Relaxed structures: Si0.25Ge0.75/Si0.75Ge0.25 on Si0.75Ge0.25(001)

Each layer is strained to the substrate's lattice, and an alloy is one quasirandom cell.

A superlattice of the two layers (Ge49Si47), relaxed in r2SCAN:
96
Lattice="7.7584 0 0 0 7.7584 0 0 0 33.4276" pbc="T T T"
Ge 0 3.896 0.691
Ge 3.88 3.88 0.671
Ge 0.004 7.741 0.714
Ge 3.876 7.757 0.682
Ge 1.949 0.01 2.141
Ge 1.941 3.869 2.122
Ge 5.818 3.904 2.135
Ge 5.81 7.734 2.155
Ge 1.963 1.946 3.588
Ge 5.796 1.95 3.576
Ge 1.937 5.813 3.55
Si 5.82 5.808 3.554
Ge 7.754 1.945 5.019
Si 3.883 1.971 4.989
Ge 3.902 5.784 4.956
Ge 7.734 5.812 4.978
Ge 3.888 0.016 6.345
Si 0.014 3.893 6.399
Si 3.863 3.862 6.371
Si 7.748 7.743 6.376
Si 1.946 3.885 7.735
Ge 5.811 3.907 7.765
Ge 5.836 7.727 7.788
Ge 1.92 7.752 7.756
Ge 5.822 1.944 9.182
Ge 1.936 1.971 9.159
Ge 1.967 5.786 9.178
Si 5.794 5.811 9.2
Ge 0 1.949 10.613
Ge 3.879 1.945 10.607
Si 3.902 5.812 10.577
Ge 7.735 5.809 10.583
Ge 3.89 3.916 12.015
Ge 7.75 3.885 12.048
Ge 3.886 7.721 12
Ge 7.754 7.753 12.031
Ge 1.95 7.753 13.445
Ge 1.948 3.887 13.457
Ge 5.812 3.907 13.493
Ge 5.811 7.733 13.48
Ge 1.974 1.933 14.888
Ge 5.786 1.937 14.912
Ge 1.937 5.827 14.889
Si 5.821 5.823 14.896
Ge 0.011 1.932 16.321
Si 3.869 1.936 16.325
Ge 3.903 5.822 16.303
Ge 7.735 5.827 16.319
Si -0.001 0.002 17.728
Si 3.879 0.018 17.688
Si 0.025 3.879 17.696
Si 3.853 3.862 17.668
Si 5.802 0.022 19.045
Ge 5.81 3.855 19.037
Si 1.948 3.884 19.052
Si 1.956 7.754 19.051
Si 1.97 1.937 20.387
Si 5.786 1.918 20.416
Si 1.948 5.822 20.414
Ge 5.81 5.841 20.444
Ge 0.003 1.932 21.748
Si 3.873 1.956 21.776
Si 0.032 5.826 21.779
Si 3.846 5.802 21.806
Si 3.854 3.871 23.147
Ge 3.875 0.007 23.176
Ge 0.026 3.898 23.166
Ge 0.004 7.74 23.195
Si 1.968 3.855 24.543
Si 1.944 0.025 24.565
Ge 5.789 3.883 24.561
Si 5.815 7.756 24.583
Si 1.944 1.94 25.911
Si 5.816 1.92 25.939
Ge 1.947 5.819 25.917
Si 5.812 5.84 25.946
Si 0.012 1.938 27.267
Si 3.869 1.933 27.274
Si 3.895 5.827 27.302
Si 7.743 5.822 27.295
Si 0.006 0.009 28.638
Si 3.873 0.005 28.638
Si 0.025 3.873 28.615
Si 3.855 3.876 28.612
Si 1.943 -0.001 29.995
Si 5.815 0.026 29.97
Si 1.942 3.882 29.988
Ge 5.817 3.853 29.971
Si 1.966 1.94 31.335
Si 5.792 1.914 31.351
Si 1.936 5.82 31.351
Ge 5.823 5.846 31.369
Si 3.879 1.935 32.707
Ge 7.757 1.932 32.7
Si 0.028 5.826 32.73
Si 3.852 5.823 32.718
